Relaxed structures: Im-3m Ta(110) on P41212 SiO2(100)

9 cells of Ta(110) on 2 of SiO2(100), with [1-1-1] along [011]; the film is strained by +0.3% and −1.9% in the plane and +1.1% along its normal. The learned potential PET-MAD placed the film on the substrate, for up to three pairs of terminations. DFT then relaxed up to 6 Å on each side of the interface, with the rest of the substrate held and the rest of the film rigid, and the same atoms of each slab alone.

The strained slab of Im-3m Ta(110) alone (Ta45), relaxed in r2SCAN+rVV10:
45
Lattice="4.9536 6.8552 0 -4.9536 6.8552 0 0 0 22.4" pbc="T T F"
Ta -0.755 3.505 6.618
Ta 0.897 5.79 6.618
Ta -1.855 6.552 6.618
Ta -4.607 7.314 6.619
Ta 2.548 8.075 6.618
Ta -0.204 8.837 6.619
Ta -2.956 9.599 6.619
Ta 1.447 11.122 6.619
Ta -1.305 11.884 6.619
Ta -0.204 1.982 8.883
Ta 1.447 4.267 8.883
Ta -1.305 5.029 8.882
Ta -4.057 5.79 8.883
Ta 3.098 6.552 8.883
Ta 0.346 7.314 8.883
Ta -2.406 8.075 8.882
Ta 1.997 9.599 8.883
Ta -0.755 10.361 8.882
Ta -0.754 3.505 11.202
Ta 0.897 5.79 11.202
Ta -1.855 6.552 11.202
Ta -4.607 7.314 11.202
Ta 2.548 8.075 11.202
Ta -0.204 8.837 11.202
Ta -2.956 9.599 11.202
Ta 1.447 11.122 11.202
Ta -1.305 11.884 11.202
Ta -0.201 1.982 13.583
Ta 1.45 4.268 13.583
Ta -1.302 5.029 13.583
Ta -4.054 5.791 13.583
Ta 3.101 6.553 13.583
Ta 0.349 7.314 13.583
Ta -2.403 8.076 13.583
Ta 2 9.599 13.583
Ta -0.752 10.361 13.583
Ta -0.746 3.506 15.819
Ta 0.905 5.791 15.819
Ta -1.847 6.553 15.819
Ta -4.599 7.315 15.819
Ta 2.556 8.076 15.819
Ta -0.196 8.838 15.819
Ta -2.948 9.6 15.819
Ta 1.455 11.123 15.819
Ta -1.297 11.885 15.819

The interface (O64Si32Ta45), relaxed in r2SCAN+rVV10:
141
Lattice="4.9536 6.8552 0 -4.9536 6.8552 0 0 0 44.8" pbc="T T F"
O -1.278 7.179 6.799
O 3.676 7.179 6.799
Si -0.997 7.031 8.276
Si 3.956 7.031 8.276
O -4.381 6.581 8.745
O 0.573 6.581 8.745
O -1.826 5.717 9.058
O 3.128 5.717 9.058
O -1.304 8.25 9.346
O 3.649 8.251 9.346
Si -3.35 5.606 9.351
Si 1.604 5.606 9.351
O 1.16 4.533 10.399
O 1.16 11.389 10.399
Si -1.573 8.559 10.884
Si 3.381 8.559 10.884
O -3.138 8.934 11.118
O 1.815 8.934 11.118
O -0.68 2.967 11.364
O -0.68 9.822 11.364
Si 0.876 3.332 11.475
Si 0.876 10.187 11.475
O -1.21 7.269 11.798
O 3.744 7.269 11.798
O 1.174 3.877 12.949
O 1.174 10.733 12.949
Si -0.964 6.855 13.344
Si 3.989 6.855 13.344
O -4.385 6.405 13.554
O 0.569 6.405 13.554
O -1.908 5.591 13.682
O 3.046 5.591 13.682
Si -3.441 5.141 13.892
Si 1.513 5.141 13.892
O -1.302 8.119 14.288
O 3.651 8.119 14.288
O 1.302 4.691 15.426
O 1.302 11.547 15.426
Si -1.513 8.569 15.821
Si 3.441 8.569 15.821
O -3.046 9.019 16.031
O 1.908 9.019 16.031
O -0.569 2.978 16.159
O -0.569 9.833 16.159
Si 0.964 3.428 16.369
Si 0.964 10.283 16.369
O -1.174 7.305 16.765
O 3.779 7.305 16.765
O 1.174 3.877 17.902
O 1.174 10.733 17.902
Si -0.964 6.855 18.298
Si 3.989 6.855 18.298
O -4.385 6.405 18.508
O 0.569 6.405 18.508
O -1.908 5.591 18.636
O 3.046 5.591 18.636
Si -3.441 5.141 18.846
Si 1.513 5.141 18.846
O -1.302 8.119 19.241
O 3.651 8.119 19.241
O 1.302 4.691 20.379
O 1.302 11.547 20.379
Si -1.513 8.569 20.775
Si 3.441 8.569 20.775
O -3.046 9.019 20.985
O 1.908 9.019 20.985
O -0.569 2.978 21.113
O -0.569 9.833 21.113
Si 0.964 3.428 21.323
Si 0.964 10.283 21.323
O 3.759 7.408 21.821
O -1.18 7.412 21.864
O 1.225 10.733 22.836
O 1.238 3.811 22.855
O 0.751 6.347 23.233
O -4.198 6.5 23.197
Si -0.805 6.792 23.318
Si 4.123 6.828 23.279
O 3.269 5.45 23.362
Si 1.719 5.131 23.645
O -1.785 5.514 23.572
Si -3.364 5.208 23.664
O 3.796 7.732 24.559
O -0.919 7.761 24.596
O 1.593 4.761 25.211
O 1.051 11.711 25.156
O 2.03 9.264 25.543
O -0.41 3.106 25.643
O -2.928 8.922 25.572
Si 1.149 3.373 25.884
Si 3.541 8.643 25.92
Si 0.944 10.34 25.971
Si -1.481 8.25 26.07
O -0.537 9.697 26.243
O 1.5 3.685 27.492
O 1.153 10.87 27.53
Ta -1.457 6.812 28.526
Ta 3.979 7.822 28.533
Ta -0.339 9.616 28.606
Ta 2.917 5.001 28.699
Ta -3.233 8.79 28.741
Ta 0.785 12.605 28.738
Ta -2.332 3.324 28.834
Ta 0.073 4.498 28.809
Ta 1.284 7.308 28.784
Ta -0.373 2.726 31.002
Ta 2.391 3.514 31.011
Ta -1.996 5.045 31.021
Ta 3.484 6.514 31.027
Ta -0.921 8.105 31.005
Ta 0.183 11.113 31.022
Ta 0.742 5.82 31.085
Ta -3.67 7.301 31.052
Ta 1.827 8.826 31.054
Ta 0.18 4.269 33.364
Ta 2.933 5.031 33.364
Ta -1.471 6.554 33.364
Ta 1.281 7.316 33.364
Ta 4.033 8.077 33.364
Ta -3.122 8.839 33.364
Ta -0.37 9.601 33.364
Ta 2.382 10.363 33.364
Ta 0.731 12.648 33.364
Ta -0.373 2.746 35.746
Ta 2.379 3.508 35.746
Ta -2.024 5.031 35.746
Ta 0.728 5.793 35.746
Ta 3.48 6.554 35.746
Ta -3.675 7.316 35.746
Ta -0.923 8.078 35.746
Ta 1.829 8.839 35.746
Ta 0.178 11.125 35.746
Ta 0.172 4.27 37.982
Ta 2.924 5.032 37.982
Ta -1.479 6.555 37.982
Ta 1.273 7.317 37.982
Ta 4.025 8.078 37.982
Ta -3.13 8.84 37.982
Ta -0.378 9.602 37.982
Ta 2.374 10.363 37.982
Ta 0.723 12.648 37.982
